Relaxed structures: Fd-3m LiZn(100) on P21/m Pt6Si5(001)

6 cells of LiZn(100) on 5 of Pt6Si5(001), with [03-1] along [120]; the film is strained by +0.7% and −2.6% in the plane and +1.5% along its normal. The learned potential PET-MAD placed the film on the substrate, for up to three pairs of terminations. DFT then relaxed up to 6 Å on each side of the interface, with the rest of the substrate held and the rest of the film rigid, and the same atoms of each slab alone.

The interface (48 Li, 60 Pt, 50 Si and 48 Zn atoms), relaxed in r2SCAN+rVV10:
206
Lattice="-7.0362 6.1741 0 -10.5543 -6.1741 0 0 0 40.32" pbc="T T F"
Pt -14.948 -1.563 7.107
Pt -11.43 -1.562 7.107
Pt -7.912 -1.562 7.107
Pt -4.394 -1.562 7.107
Pt -7.912 4.612 7.107
Si -11.429 -5.386 7.228
Si -14.947 0.788 7.228
Si -11.429 0.788 7.228
Si -7.911 0.788 7.228
Si -4.393 0.788 7.228
Pt -13.19 -3.828 7.271
Pt -9.671 -3.828 7.271
Pt -13.19 2.346 7.271
Pt -9.671 2.346 7.271
Pt -6.153 2.346 7.271
Si -13.19 -1.814 8.644
Si -9.672 -1.814 8.644
Si -6.154 -1.814 8.644
Si -9.672 4.36 8.644
Si -6.154 4.36 8.644
Si -9.675 -4.603 9.479
Si -13.193 1.571 9.479
Si -9.675 1.571 9.479
Si -6.157 1.571 9.479
Si -2.639 1.571 9.479
Pt -14.954 -0.195 9.569
Pt -11.436 -0.195 9.569
Pt -7.918 -0.195 9.569
Pt -4.4 -0.195 9.569
Pt -0.882 -0.195 9.569
Pt -13.194 -1.91 11.078
Pt -9.675 -1.91 11.078
Pt -6.157 -1.91 11.078
Pt -9.675 4.264 11.078
Pt -6.157 4.264 11.078
Pt -11.436 -4.189 11.152
Pt -7.917 -4.189 11.152
Pt -11.436 1.985 11.152
Pt -7.918 1.985 11.152
Pt -4.399 1.985 11.152
Si -14.952 -0.448 12
Si -11.434 -0.448 12
Si -7.916 -0.448 12
Si -4.398 -0.448 12
Si -0.879 -0.448 12
Si -13.193 -3.55 12.859
Si -9.675 -3.549 12.859
Si -6.157 -3.55 12.859
Si -9.675 2.625 12.859
Si -6.157 2.625 12.859
Pt -13.193 -1.218 13.823
Pt -9.675 -1.218 13.823
Pt -6.157 -1.218 13.823
Pt -2.639 -1.218 13.823
Pt -6.157 4.956 13.823
Pt -11.434 -4.956 13.872
Pt -14.952 1.218 13.872
Pt -11.434 1.218 13.872
Pt -7.916 1.219 13.872
Pt -4.398 1.218 13.872
Si -11.434 -2.625 14.837
Si -7.916 -2.625 14.837
Si -11.434 3.549 14.837
Si -7.916 3.549 14.837
Si -4.398 3.549 14.837
Si -16.711 0.448 15.695
Si -13.193 0.448 15.695
Si -9.675 0.448 15.695
Si -6.157 0.448 15.695
Si -2.639 0.448 15.695
Pt -13.209 -1.962 16.53
Pt -9.673 -1.963 16.52
Pt -6.104 -1.972 16.529
Pt -6.119 4.224 16.527
Pt -11.458 -4.258 16.626
Pt -7.907 -4.267 16.599
Pt -11.434 1.899 16.618
Pt -7.94 1.938 16.625
Pt -4.387 1.896 16.591
Pt -9.735 4.247 16.554
Si -7.906 -1.684 18.119
Pt -6.193 0.228 18.112
Pt -16.747 0.256 18.141
Si -7.926 4.361 18.118
Si -11.433 -1.81 18.17
Si -14.939 -1.617 18.181
Si -4.401 -1.624 18.247
Pt -13.166 0.216 18.153
Pt -9.705 0.205 18.167
Pt -2.62 0.231 18.234
Si -7.911 -4.414 19.001
Si -4.395 1.852 18.972
Si -11.457 -4.463 19.136
Si -7.963 1.701 19.093
Si -11.47 1.807 19.053
Si -6.212 5.238 20.189
Si -9.633 -0.987 20.27
Si -13.139 -0.934 20.301
Si -6.134 -0.866 20.292
Pt -7.84 -2.463 20.395
Si -2.601 -0.896 20.434
Pt -7.926 3.681 20.44
Pt -11.402 -2.539 20.51
Pt -4.406 -2.437 20.538
Pt -4.426 3.776 20.465
Pt -6.069 1.42 20.618
Pt -9.797 1.334 20.742
Pt -13.252 1.395 20.704
Pt -9.562 -4.851 20.768
Pt -2.873 1.41 20.835
Li -7.903 0.185 22.033
Zn -14.832 -0.133 22.126
Li -4.364 -0.208 22.163
Zn -11.069 -0.534 22.254
Zn -11.51 -4.568 22.409
Li -9.374 -2.895 22.388
Li -13.23 -2.424 22.426
Zn -9.499 3.239 22.431
Zn -6.405 -2.092 22.516
Li -6.683 4.811 22.519
Li -11.757 1.93 22.588
Zn -5.129 2.459 22.623
Li -7.228 -4.178 23.498
Li -1.93 -0.664 23.543
Zn -9.607 -5.351 23.764
Li -9.784 1.112 23.801
Zn -3.129 1.685 23.841
Zn -7.381 2.676 23.791
Zn -4.355 -2.182 23.929
Li -11.185 -2.607 24.049
Zn -12.781 -0.23 24.002
Li -5.999 0.264 23.975
Li -15.188 -1.71 24.108
Zn -8.426 -1.32 24.132
Li -9.392 3.348 25.348
Li -11.653 -4.903 25.386
Zn -9.096 -3.41 25.418
Li -6.375 -1.935 25.429
Zn -3.816 -0.245 25.431
Zn -12.031 1.846 25.389
Li -5.264 2.321 25.413
Zn -6.827 4.943 25.358
Zn -13.227 -2.353 25.514
Li -10.595 -0.677 25.485
Li -14.769 0.331 25.529
Zn -7.94 0.79 25.541
Zn -11.139 -2.819 27.002
Li -4.378 -2.304 27.031
Zn -15.288 -1.802 27.012
Li -8.511 -1.323 27.003
Zn -1.784 -0.765 26.997
Li -12.656 -0.221 27.006
Zn -5.871 0.259 26.998
Zn -9.991 1.31 27.026
Li -3.224 1.765 27.023
Li -7.345 2.869 27.013
Li -9.714 -5.4 27.067
Zn -7.052 -3.853 27.051
Zn -11.745 -4.881 28.558
Li -9.107 -3.338 28.567
Li -13.211 -2.309 28.567
Zn -6.468 -1.794 28.558
Zn -10.572 -0.765 28.558
Li -3.829 -0.251 28.567
Zn -14.677 0.264 28.558
Li -7.934 0.778 28.567
Li -12.038 1.807 28.567
Zn -5.295 2.322 28.558
Zn -9.4 3.351 28.558
Li -6.761 4.894 28.567
Li -7.056 -3.852 30.011
Li -11.16 -2.823 30.011
Li -15.264 -1.794 30.011
Li -1.778 -0.765 30.011
Li -5.883 0.264 30.011
Li -9.987 1.293 30.011
Zn -9.692 -5.395 30.091
Zn -4.415 -2.308 30.091
Zn -8.52 -1.279 30.091
Zn -12.624 -0.25 30.091
Zn -3.243 1.808 30.091
Zn -7.347 2.837 30.091
Li -11.745 -4.883 31.545
Li -6.467 -1.796 31.545
Li -10.572 -0.767 31.545
Li -14.676 0.262 31.545
Li -5.295 2.32 31.545
Li -9.399 3.349 31.545
Zn -9.11 -3.335 31.624
Zn -13.215 -2.306 31.624
Zn -3.833 -0.248 31.624
Zn -7.937 0.781 31.624
Zn -12.042 1.81 31.624
Zn -6.765 4.897 31.624
Zn -7.061 -3.852 32.964
Zn -11.165 -2.823 32.964
Zn -15.27 -1.794 32.964
Zn -1.784 -0.765 32.964
Zn -5.888 0.264 32.964
Zn -9.993 1.293 32.964
Li -9.697 -5.399 33.405
Li -4.42 -2.311 33.405
Li -8.524 -1.282 33.405
Li -12.628 -0.253 33.405
Li -3.247 1.805 33.405
Li -7.351 2.834 33.405

The strained slab of Fd-3m LiZn(100) alone (48 Li and 48 Zn atoms), relaxed in r2SCAN+rVV10:
96
Lattice="-7.0362 6.1741 0 -10.5543 -6.1741 0 0 0 25.6" pbc="T T F"
Li -9.115 -3.341 6.995
Li -13.22 -2.312 6.995
Li -3.838 -0.254 6.995
Li -7.943 0.775 6.995
Li -12.047 1.804 6.995
Li -6.77 4.891 6.995
Zn -11.754 -4.885 7.469
Zn -6.477 -1.798 7.469
Zn -10.581 -0.769 7.469
Zn -14.686 0.26 7.469
Zn -5.304 2.318 7.469
Zn -9.409 3.347 7.469
Zn -9.702 -5.399 8.818
Zn -4.425 -2.312 8.818
Zn -8.529 -1.283 8.818
Zn -12.633 -0.254 8.818
Zn -3.252 1.804 8.818
Zn -7.356 2.833 8.818
Li -7.063 -3.856 8.918
Li -11.167 -2.827 8.918
Li -15.272 -1.798 8.918
Li -1.786 -0.769 8.918
Li -5.89 0.26 8.918
Li -9.995 1.289 8.918
Li -11.754 -4.885 10.519
Zn -9.115 -3.341 10.466
Zn -13.22 -2.312 10.466
Li -6.476 -1.798 10.519
Li -10.581 -0.769 10.519
Zn -3.838 -0.254 10.466
Li -14.685 0.26 10.519
Zn -7.942 0.775 10.466
Zn -12.047 1.804 10.466
Li -5.304 2.318 10.519
Li -9.408 3.347 10.519
Zn -6.77 4.891 10.466
Li -9.701 -5.399 12.044
Zn -7.063 -3.856 12.05
Zn -11.167 -2.826 12.05
Li -4.424 -2.312 12.044
Zn -15.271 -1.798 12.05
Li -8.529 -1.283 12.044
Zn -1.785 -0.768 12.05
Li -12.633 -0.254 12.044
Zn -5.89 0.261 12.05
Zn -9.994 1.29 12.05
Li -3.251 1.804 12.044
Li -7.356 2.833 12.044
Zn -11.753 -4.884 13.547
Zn -6.476 -1.797 13.547
Zn -10.581 -0.768 13.547
Zn -14.685 0.261 13.547
Zn -5.303 2.319 13.547
Zn -9.408 3.348 13.547
Li -9.115 -3.341 13.557
Li -13.219 -2.312 13.557
Li -3.837 -0.254 13.557
Li -7.942 0.775 13.557
Li -12.046 1.804 13.557
Li -6.769 4.891 13.557
Li -7.064 -3.856 15.001
Li -11.168 -2.827 15.001
Li -15.273 -1.798 15.001
Li -1.786 -0.769 15.001
Li -5.891 0.26 15.001
Li -9.995 1.289 15.001
Zn -9.701 -5.398 15.081
Zn -4.423 -2.311 15.081
Zn -8.528 -1.282 15.081
Zn -12.632 -0.253 15.081
Zn -3.251 1.805 15.081
Zn -7.355 2.834 15.081
Li -11.753 -4.887 16.535
Li -6.476 -1.8 16.535
Li -10.58 -0.771 16.535
Li -14.684 0.258 16.535
Li -5.303 2.316 16.535
Li -9.407 3.345 16.535
Zn -9.118 -3.339 16.614
Zn -13.223 -2.31 16.614
Zn -3.841 -0.252 16.614
Zn -7.946 0.777 16.614
Zn -12.05 1.806 16.614
Zn -6.773 4.893 16.614
Zn -7.069 -3.856 17.954
Zn -11.173 -2.827 17.954
Zn -15.278 -1.798 17.954
Zn -1.792 -0.769 17.954
Zn -5.896 0.26 17.954
Zn -10.001 1.289 17.954
Li -9.705 -5.402 18.395
Li -4.428 -2.315 18.395
Li -8.532 -1.286 18.395
Li -12.637 -0.257 18.395
Li -3.255 1.801 18.395
Li -7.359 2.83 18.395

The interface (48 Li, 60 Pt, 50 Si and 48 Zn atoms), relaxed in r2SCAN+rVV10:
206
Lattice="-7.0362 6.1741 0 -10.5543 -6.1741 0 0 0 40.32" pbc="T T F"
Si -13.189 -2.916 6.9
Si -9.671 -2.916 6.9
Si -6.152 -2.916 6.9
Si -9.67 3.258 6.9
Si -6.152 3.258 6.9
Si -9.671 -5.461 7.47
Pt -14.947 -1.258 7.485
Pt -11.429 -1.258 7.485
Pt -7.911 -1.258 7.485
Pt -4.393 -1.258 7.485
Si -13.189 0.713 7.47
Si -9.671 0.713 7.47
Si -6.153 0.713 7.47
Si -2.635 0.713 7.47
Pt -7.911 4.916 7.485
Pt -11.436 -5.247 9.194
Pt -14.954 0.927 9.194
Pt -11.436 0.927 9.194
Pt -7.918 0.927 9.194
Pt -4.4 0.927 9.194
Pt -13.191 -2.849 9.271
Pt -9.673 -2.848 9.271
Pt -6.155 -2.848 9.271
Pt -9.673 3.326 9.271
Pt -6.155 3.326 9.271
Si -14.949 -1.377 10.034
Si -11.431 -1.377 10.034
Si -7.913 -1.377 10.034
Si -4.395 -1.377 10.034
Si -7.913 4.798 10.034
Si -9.673 -4.529 10.932
Si -13.191 1.645 10.932
Si -9.673 1.645 10.932
Si -6.155 1.645 10.932
Si -2.637 1.645 10.932
Pt -13.193 -2.167 11.921
Pt -9.675 -2.167 11.921
Pt -6.157 -2.167 11.921
Pt -9.675 4.007 11.921
Pt -6.157 4.007 11.921
Pt -14.952 0.27 11.97
Pt -11.434 0.27 11.97
Pt -7.916 0.27 11.97
Pt -4.398 0.27 11.97
Pt -0.879 0.27 11.97
Si -11.434 -3.573 12.934
Si -7.916 -3.573 12.934
Si -11.434 2.601 12.934
Si -7.916 2.601 12.934
Si -4.398 2.601 12.934
Si -16.711 -0.5 13.793
Si -13.193 -0.5 13.793
Si -9.675 -0.5 13.793
Si -6.157 -0.5 13.793
Si -2.639 -0.5 13.793
Pt -13.193 -2.892 14.622
Pt -9.675 -2.892 14.622
Pt -6.157 -2.892 14.622
Pt -9.675 3.282 14.622
Pt -6.157 3.282 14.622
Pt -11.434 -5.221 14.697
Pt -14.952 0.954 14.697
Pt -11.434 0.954 14.697
Pt -7.916 0.954 14.697
Pt -4.398 0.954 14.697
Pt -6.153 -0.731 16.244
Si -11.441 -2.6 16.296
Si -7.9 -2.567 16.282
Si -4.412 -2.559 16.314
Pt -13.182 -0.754 16.256
Pt -16.704 -0.748 16.263
Pt -9.687 -0.741 16.273
Pt -2.631 -0.742 16.274
Si -7.923 3.576 16.262
Si -4.384 3.583 16.268
Si -11.433 -5.335 17.087
Si -14.926 0.83 17.087
Si -7.921 0.814 17.089
Si -4.381 0.794 17.1
Si -11.439 0.875 17.07
Pt -11.407 -3.437 18.535
Pt -7.921 -3.421 18.495
Pt -11.449 2.747 18.543
Pt -7.924 2.741 18.465
Pt -4.378 2.724 18.465
Si -9.699 -1.856 18.591
Si -6.138 4.272 18.58
Pt -16.7 0.449 18.73
Si -13.162 -1.908 18.775
Pt -13.149 0.407 18.753
Pt -6.166 0.393 18.759
Pt -2.593 0.423 18.809
Pt -9.711 0.492 18.763
Si -9.659 4.274 18.754
Si -6.173 -1.902 18.897
Pt -15.031 -1.238 20.413
Pt -8.134 -1.22 20.405
Pt -7.781 4.901 20.397
Pt -11.329 -1.156 20.508
Pt -4.328 -1.243 20.471
Si -14.82 1.061 20.457
Si -7.965 1.076 20.54
Si -4.338 1.075 20.576
Si -11.533 -5.11 20.721
Si -11.678 1.22 20.694
Pt -6.138 2.549 20.719
Pt -9.613 -3.756 20.921
Pt -13.22 -3.438 20.927
Pt -9.688 2.636 20.973
Pt -6.379 -3.312 21.125
Li -6.171 -0.288 22.071
Zn -16.771 -0.049 22.204
Li -9.832 0.273 22.157
Zn -13.138 -1.143 22.303
Li -2.233 -1.285 22.397
Li -11.412 -3.258 22.6
Zn -11.516 3.447 22.599
Li -4.837 3.563 22.574
Zn -8.83 -2.104 22.663
Zn -7.644 2.368 22.706
Li -14.656 1.614 22.84
Zn -3.416 1.191 22.874
Li -12.204 1.092 23.601
Zn -6.616 -2.417 23.94
Zn -9.68 2.645 24.013
Li -9.603 -4.219 24.051
Zn -10.814 -1.35 24.147
Zn -14.979 -0.524 24.098
Li -8.158 0.079 24.14
Li -6.987 4.404 24.078
Li -13.395 -2.898 24.221
Li -4.162 -0.846 24.222
Zn -1.415 0.588 24.246
Zn -5.643 1.601 24.158
Li -8.725 -2.079 25.541
Zn -14.339 1.609 25.548
Li -12.881 -0.802 25.603
Zn -10.295 0.673 25.599
Li -7.679 2.226 25.606
Li -11.712 3.117 25.578
Zn -4.978 3.687 25.644
Zn -11.391 -3.473 25.672
Zn -6.186 -0.445 25.679
Li -3.544 1.18 25.68
Zn -9.085 4.699 25.667
Li -16.914 0.093 25.757
Zn -9.356 -4.004 27.224
Zn -13.454 -2.953 27.201
Li -6.721 -2.511 27.21
Li -10.826 -1.416 27.19
Zn -4.106 -0.939 27.186
Li -14.906 -0.427 27.236
Zn -8.228 0.078 27.165
Li -1.446 0.624 27.217
Zn -12.31 1.145 27.235
Li -5.601 1.647 27.209
Li -9.68 2.656 27.235
Zn -7.023 4.21 27.219
Li -11.423 -3.501 28.759
Zn -8.785 -1.957 28.75
Zn -12.889 -0.928 28.75
Li -6.146 -0.414 28.759
Zn -16.994 0.101 28.75
Li -10.25 0.615 28.759
Zn -3.507 1.13 28.75
Li -14.355 1.644 28.759
Zn -7.612 2.159 28.75
Zn -11.716 3.188 28.75
Li -4.973 3.702 28.759
Li -9.078 4.731 28.759
Li -9.372 -4.015 30.204
Li -13.477 -2.986 30.204
Li -4.095 -0.928 30.204
Li -8.199 0.101 30.204
Li -12.304 1.13 30.204
Li -7.027 4.217 30.204
Zn -6.732 -2.471 30.284
Zn -10.836 -1.442 30.284
Zn -14.941 -0.413 30.284
Zn -1.455 0.616 30.284
Zn -5.559 1.645 30.284
Zn -9.664 2.674 30.284
Li -8.784 -1.959 31.738
Li -12.889 -0.93 31.738
Li -16.993 0.099 31.738
Li -3.507 1.128 31.738
Li -7.611 2.157 31.738
Li -11.716 3.186 31.738
Zn -11.427 -3.498 31.817
Zn -6.15 -0.411 31.817
Zn -10.254 0.618 31.817
Zn -14.359 1.647 31.817
Zn -4.977 3.705 31.817
Zn -9.081 4.734 31.817
Zn -9.377 -4.015 33.157
Zn -13.482 -2.986 33.157
Zn -4.1 -0.928 33.157
Zn -8.205 0.101 33.157
Zn -12.309 1.13 33.157
Zn -7.032 4.217 33.157
Li -6.736 -2.475 33.598
Li -10.841 -1.446 33.598
Li -14.945 -0.417 33.598
Li -1.459 0.613 33.598
Li -5.563 1.641 33.598
Li -9.668 2.67 33.598

The interface (48 Li, 60 Pt, 50 Si and 48 Zn atoms), relaxed in r2SCAN+rVV10:
206
Lattice="-7.0362 6.1741 0 -10.5543 -6.1741 0 0 0 40.32" pbc="T T F"
Pt -11.425 -3.533 7.013
Pt -7.907 -3.533 7.013
Si -13.183 -1.993 7.003
Si -9.665 -1.993 7.003
Si -6.147 -1.994 7.003
Pt -11.425 2.641 7.013
Pt -7.907 2.641 7.013
Pt -4.389 2.641 7.013
Si -9.665 4.181 7.003
Si -6.147 4.181 7.003
Pt -16.705 0.325 7.44
Pt -13.187 0.325 7.44
Pt -9.669 0.325 7.44
Pt -6.151 0.325 7.44
Pt -2.633 0.325 7.44
Si -11.428 -5.225 9.011
Pt -14.951 -1.39 8.963
Pt -11.433 -1.39 8.963
Pt -7.915 -1.39 8.963
Pt -4.397 -1.39 8.963
Si -14.946 0.949 9.011
Si -11.428 0.949 9.011
Si -7.91 0.949 9.011
Si -4.391 0.949 9.011
Pt -7.915 4.784 8.963
Pt -13.189 -3.668 9.31
Pt -9.671 -3.668 9.31
Pt -13.189 2.506 9.31
Pt -9.671 2.506 9.31
Pt -6.152 2.506 9.31
Si -13.192 -1.727 10.666
Si -9.674 -1.727 10.666
Si -6.156 -1.727 10.666
Si -9.674 4.447 10.666
Si -6.156 4.447 10.666
Si -9.675 -4.484 11.508
Pt -14.953 -0.176 11.471
Pt -11.435 -0.176 11.471
Pt -7.917 -0.176 11.471
Pt -4.399 -0.176 11.471
Pt -0.881 -0.176 11.471
Si -13.193 1.69 11.508
Si -9.675 1.69 11.508
Si -6.157 1.69 11.508
Si -2.639 1.69 11.508
Pt -11.434 -4.231 13.139
Pt -7.916 -4.231 13.139
Pt -13.193 -1.902 13.064
Pt -9.675 -1.902 13.064
Pt -6.157 -1.902 13.064
Pt -11.434 1.943 13.139
Pt -7.916 1.943 13.139
Pt -4.398 1.943 13.139
Pt -9.675 4.272 13.064
Pt -6.157 4.272 13.064
Si -14.952 -0.448 13.968
Si -11.434 -0.448 13.968
Si -7.916 -0.448 13.968
Si -4.398 -0.448 13.968
Si -0.879 -0.448 13.968
Si -13.193 -3.55 14.827
Si -9.675 -3.549 14.827
Si -6.157 -3.55 14.827
Si -9.675 2.625 14.827
Si -6.157 2.625 14.827
Pt -11.425 -4.981 15.814
Pt -13.228 -1.195 15.83
Pt -9.667 -1.21 15.79
Pt -6.181 -1.213 15.818
Pt -2.666 -1.227 15.821
Pt -14.946 1.236 15.842
Pt -11.425 1.221 15.814
Pt -7.904 1.196 15.825
Pt -4.399 1.186 15.797
Pt -6.12 4.981 15.75
Si -11.453 -2.65 16.694
Si -7.911 3.513 16.701
Si -7.932 -2.597 16.849
Si -11.441 3.575 16.827
Si -4.381 3.594 16.802
Si -16.723 0.392 17.744
Si -6.139 0.403 17.706
Si -2.617 0.393 17.687
Si -13.115 0.435 17.802
Si -9.694 0.411 17.752
Pt -9.907 -1.865 18.442
Pt -4.376 1.92 18.426
Pt -6.269 4.269 18.367
Pt -7.924 -4.352 18.536
Pt -11.441 -4.343 18.51
Pt -7.919 1.798 18.533
Pt -11.382 1.869 18.528
Pt -6.128 -1.924 18.565
Pt -12.896 -1.847 18.562
Pt -9.435 4.24 18.566
Si -14.892 -2.14 19.832
Si -8.128 -2.324 19.946
Si -4.252 -1.703 20.117
Pt -2.843 0.283 20.222
Si -7.794 3.64 20.158
Si -11.419 -2.539 20.315
Pt -5.913 0.368 20.256
Li -13.09 2.574 20.511
Pt -13.714 -0.105 20.687
Si -11.389 0.854 20.721
Si -11.114 -5.218 20.779
Si -8.573 -4.811 20.847
Si -8.156 0.931 20.806
Si -4.31 1.962 21.05
Pt -6.128 5.165 21.026
Pt -9.718 -0.902 21.14
Zn -7.042 -1.392 21.895
Zn -6.625 2.509 22.192
Zn -10.936 3.222 22.224
Li -8.505 5.087 22.191
Li -4.609 -0.342 22.313
Li -10.407 -3.357 22.449
Li -14.48 -2.085 22.364
Zn -11.995 -1.045 22.462
Zn -2.339 1.518 22.526
Li -9.901 1.025 22.848
Li -12.898 1.458 22.794
Zn -15.852 0.392 23.02
Li -8.043 -3.354 23.358
Li -7.203 0.417 23.692
Zn -9.668 -1.253 23.812
Zn -5.768 -2.134 23.916
Zn -4.555 1.936 23.855
Zn -8.595 2.961 23.872
Li -6.149 4.41 23.878
Zn -11.083 -5.368 24.106
Li -3.09 -0.947 24.235
Zn -13.83 -0.431 24.219
Li -12.427 -2.773 24.294
Li -10.87 2.819 25.056
Li -11.593 -0.371 25.292
Zn -10.094 -3.29 25.357
Zn -5.181 -0.134 25.439
Zn -9.157 0.772 25.483
Li -2.631 1.282 25.534
Zn -13.399 1.883 25.451
Li -6.601 2.365 25.493
Zn -14.639 -2.358 25.584
Li -7.753 -1.701 25.561
Li -15.91 0.362 25.563
Zn -8.023 4.926 25.586
Li -10.991 -5.275 27.037
Zn -12.412 -2.722 26.999
Li -5.6 -2.265 26.983
Zn -3.112 -0.791 27.04
Li -13.814 -0.226 27.045
Li -8.734 2.879 27.018
Zn -8.297 -3.783 27.142
Li -9.841 -1.242 27.088
Zn -7.169 0.328 27.11
Li -4.565 1.807 27.134
Zn -6.023 4.419 27.116
Zn -11.264 1.351 27.161
Li -10.393 -3.289 28.634
Li -14.498 -2.26 28.634
Zn -7.755 -1.745 28.625
Zn -11.859 -0.716 28.625
Li -5.116 -0.202 28.634
Zn -15.963 0.313 28.625
Li -9.22 0.827 28.634
Zn -2.477 1.342 28.625
Li -13.325 1.856 28.634
Zn -6.582 2.371 28.625
Zn -10.686 3.4 28.625
Li -8.048 4.943 28.634
Li -8.342 -3.804 30.079
Li -12.446 -2.775 30.079
Li -3.065 -0.717 30.079
Li -7.169 0.312 30.079
Li -11.274 1.341 30.079
Li -5.997 4.428 30.079
Zn -10.979 -5.346 30.159
Zn -5.702 -2.259 30.159
Zn -9.806 -1.23 30.159
Zn -13.911 -0.201 30.159
Zn -4.529 1.857 30.159
Zn -8.634 2.886 30.159
Li -7.754 -1.748 31.613
Li -11.858 -0.719 31.613
Li -15.963 0.31 31.613
Li -2.477 1.339 31.613
Li -6.581 2.368 31.613
Li -10.686 3.397 31.613
Zn -10.397 -3.287 31.692
Zn -14.501 -2.258 31.692
Zn -5.12 -0.2 31.692
Zn -9.224 0.829 31.692
Zn -13.328 1.858 31.692
Zn -8.051 4.945 31.692
Zn -8.347 -3.804 33.032
Zn -12.452 -2.775 33.032
Zn -3.07 -0.717 33.032
Zn -7.175 0.312 33.032
Zn -11.279 1.342 33.032
Zn -6.002 4.428 33.032
Li -10.983 -5.35 33.473
Li -5.706 -2.263 33.473
Li -9.81 -1.234 33.473
Li -13.915 -0.205 33.473
Li -4.533 1.853 33.473
Li -8.638 2.882 33.473
